Relaxed structures: P63/mmc Re(0001) on F-43m VFeSb(110)

11 cells of Re(0001) on 3 of VFeSb(110), with [5-4-10] along [1-1-2]; the film is strained by +1.6% and −4.7% in the plane and +0.9% along its normal. The learned potential PET-MAD placed the film on the substrate, for up to three pairs of terminations. DFT then relaxed up to 6 Å on each side of the interface, with the rest of the substrate held and the rest of the film rigid, and the same atoms of each slab alone.

The interface (Fe33Re66Sb33V33), relaxed in r2SCAN+rVV10:
165
Lattice="4.0576 5.7383 0 -8.1151 5.7383 0 0 0 48" pbc="T T F"
Sb -0.001 2.68 7.075
Sb -4.058 8.418 7.075
Sb -0.001 8.418 7.075
Fe -2.029 4.205 7.501
Fe 2.029 4.205 7.501
V -4.059 5.588 7.499
V -0.002 5.588 7.499
Fe -2.029 9.943 7.501
V -4.059 11.326 7.499
V -2.029 2.849 9.2
V -6.086 8.587 9.2
V -2.029 8.587 9.2
Fe -0.002 1.352 9.28
Fe -4.059 7.09 9.28
Fe -0.002 7.09 9.28
Sb -6.088 5.712 9.411
Sb -2.03 5.712 9.411
Sb 2.027 5.712 9.411
Sb -0.002 2.826 11.299
Sb -4.059 8.564 11.299
Sb -0.002 8.564 11.299
Fe -2.031 4.268 11.413
Fe 2.027 4.268 11.413
V -4.057 5.696 11.396
V 0.001 5.696 11.396
Fe -2.031 10.006 11.413
V -4.057 11.435 11.396
Fe 0 1.435 13.376
V -2.029 2.869 13.376
V 2.029 2.869 13.376
Sb -6.086 5.738 13.376
Sb -2.029 5.738 13.376
Sb 2.029 5.738 13.376
Fe -4.058 7.173 13.376
Fe 0 7.173 13.376
V -2.029 8.607 13.376
V 0 0 15.405
Sb -4.058 2.869 15.405
Sb 0 2.869 15.405
Fe -6.086 4.304 15.405
Fe -2.029 4.304 15.405
Fe 2.029 4.304 15.405
V -4.058 5.738 15.405
V 0 5.738 15.405
Sb -4.058 8.607 15.405
Fe 0 1.435 17.433
V -2.029 2.869 17.433
V 2.029 2.869 17.433
Sb -6.086 5.738 17.433
Sb -2.029 5.738 17.433
Sb 2.029 5.738 17.433
Fe -4.058 7.173 17.433
Fe 0 7.173 17.433
V -2.029 8.607 17.433
V 0 0 19.462
Sb -4.058 2.869 19.462
Sb 0 2.869 19.462
Fe -6.086 4.304 19.462
Fe -2.029 4.304 19.462
Fe 2.029 4.304 19.462
V -4.058 5.738 19.462
V 0 5.738 19.462
Sb -4.058 8.607 19.462
Fe 0 1.435 21.491
V -2.029 2.869 21.491
V 2.029 2.869 21.491
Sb -6.086 5.738 21.491
Sb -2.029 5.738 21.491
Sb 2.029 5.738 21.491
Fe -4.058 7.173 21.491
Fe 0 7.173 21.491
V -2.029 8.607 21.491
V 0.001 0.025 23.534
Sb -4.039 2.906 23.481
Sb 0.003 2.891 23.504
Fe 2.029 4.318 23.538
V -4.049 5.769 23.536
V -0.002 5.763 23.528
Sb -4.062 8.64 23.485
Fe -6.081 4.314 23.55
Fe -2.015 4.324 23.554
Fe -0.003 1.456 25.52
V -2.034 2.878 25.536
V 2.033 2.878 25.521
Fe -4.024 7.189 25.478
Fe 0.008 7.23 25.503
V -2.002 8.615 25.461
Sb -2.004 5.737 25.607
Sb 2.017 5.742 25.569
Sb -6.069 5.755 25.595
Sb -3.969 8.639 27.435
Sb -4.122 2.928 27.502
Sb 0.022 2.84 27.55
V 0.048 5.722 27.623
V 4.003 5.768 27.583
Fe 2.083 4.323 27.652
Fe -2.021 4.382 27.719
V -4.007 5.862 27.663
Fe -6.047 4.53 27.775
Re -1.238 6.403 29.629
Re -0.389 1.252 29.845
Re -2.964 2.215 29.83
Re 1.533 5.438 29.796
Re -5.984 5.932 29.814
Re -4.057 10.063 29.766
Re 1.791 2.796 29.895
Re -3.376 4.814 29.942
Re -3.83 7.423 29.861
Re -1.582 8.938 29.948
Re -0.799 3.88 29.996
Re 2.427 4.203 32.003
Re -0.142 5.281 32.019
Re -7.536 5.746 31.992
Re -2.71 6.291 32.007
Re -0.472 7.823 32.012
Re 0.257 2.616 32.09
Re -2.338 3.669 32.066
Re -4.957 4.721 32.063
Re 2.111 6.808 32.091
Re -5.297 7.3 32.07
Re -3.114 8.896 32.054
Re -0.427 1.211 34.344
Re -3.017 2.257 34.332
Re 1.793 2.784 34.326
Re -0.803 3.835 34.318
Re -3.393 4.871 34.32
Re 1.419 5.38 34.34
Re -3.752 7.465 34.331
Re -1.534 9.03 34.311
Re -4.107 10.082 34.347
Re -5.982 5.909 34.356
Re -1.166 6.433 34.379
Re 0.237 2.641 36.548
Re -2.345 3.684 36.548
Re 2.45 4.206 36.548
Re -4.928 4.727 36.548
Re -0.132 5.249 36.548
Re -7.51 5.771 36.548
Re -2.714 6.292 36.548
Re 2.081 6.814 36.548
Re -5.296 7.336 36.548
Re -0.501 7.857 36.548
Re -3.083 8.901 36.548
Re -0.398 1.235 38.812
Re -2.98 2.278 38.812
Re 1.815 2.8 38.812
Re -0.767 3.843 38.812
Re -3.349 4.886 38.812
Re 1.446 5.408 38.812
Re -5.931 5.929 38.812
Re -1.136 6.451 38.812
Re -3.718 7.495 38.812
Re -1.505 9.059 38.812
Re -4.087 10.103 38.812
Re 0.242 2.647 40.974
Re -2.34 3.69 40.974
Re 2.455 4.212 40.974
Re -4.923 4.733 40.974
Re -0.127 5.255 40.974
Re -7.505 5.777 40.974
Re -2.709 6.298 40.974
Re 2.086 6.82 40.974
Re -5.291 7.342 40.974
Re -0.496 7.863 40.974
Re -3.078 8.907 40.974

The strained slab of P63/mmc Re(0001) alone (Re66), relaxed in r2SCAN+rVV10:
66
Lattice="4.0576 5.7383 0 -8.1151 5.7383 0 0 0 25.6" pbc="T T F"
Re -0.381 1.246 7.272
Re -2.963 2.289 7.272
Re 1.832 2.811 7.272
Re -0.75 3.854 7.272
Re -3.332 4.898 7.272
Re 1.463 5.419 7.272
Re -5.914 5.941 7.272
Re -1.119 6.463 7.272
Re -3.701 7.506 7.272
Re -1.488 9.071 7.272
Re -4.07 10.114 7.272
Re 0.265 2.642 9.401
Re -2.317 3.686 9.401
Re 2.478 4.207 9.401
Re -4.899 4.729 9.401
Re -0.104 5.251 9.4
Re -7.481 5.772 9.4
Re -2.686 6.294 9.4
Re 2.109 6.816 9.4
Re -5.268 7.337 9.4
Re -0.473 7.859 9.4
Re -3.055 8.902 9.401
Re -0.378 1.251 11.721
Re -2.96 2.294 11.721
Re 1.835 2.816 11.721
Re -0.747 3.859 11.721
Re -3.329 4.902 11.721
Re 1.466 5.424 11.721
Re -5.911 5.946 11.721
Re -1.116 6.467 11.721
Re -3.698 7.511 11.721
Re -1.484 9.076 11.721
Re -4.067 10.119 11.721
Re 0.284 2.659 13.922
Re -2.298 3.703 13.922
Re 2.497 4.224 13.922
Re -4.88 4.746 13.922
Re -0.085 5.268 13.922
Re -7.463 5.789 13.922
Re -2.667 6.311 13.922
Re 2.128 6.833 13.922
Re -5.249 7.354 13.922
Re -0.454 7.876 13.922
Re -3.036 8.919 13.922
Re -0.351 1.253 16.186
Re -2.933 2.296 16.186
Re 1.862 2.818 16.186
Re -0.72 3.861 16.186
Re -3.302 4.905 16.186
Re 1.493 5.426 16.186
Re -5.884 5.948 16.186
Re -1.089 6.47 16.186
Re -3.671 7.513 16.186
Re -1.458 9.078 16.186
Re -4.04 10.121 16.186
Re 0.289 2.665 18.348
Re -2.293 3.708 18.348
Re 2.502 4.23 18.348
Re -4.875 4.752 18.348
Re -0.08 5.273 18.348
Re -7.457 5.795 18.348
Re -2.662 6.317 18.348
Re 2.133 6.838 18.348
Re -5.244 7.36 18.348
Re -0.449 7.882 18.348
Re -3.031 8.925 18.348
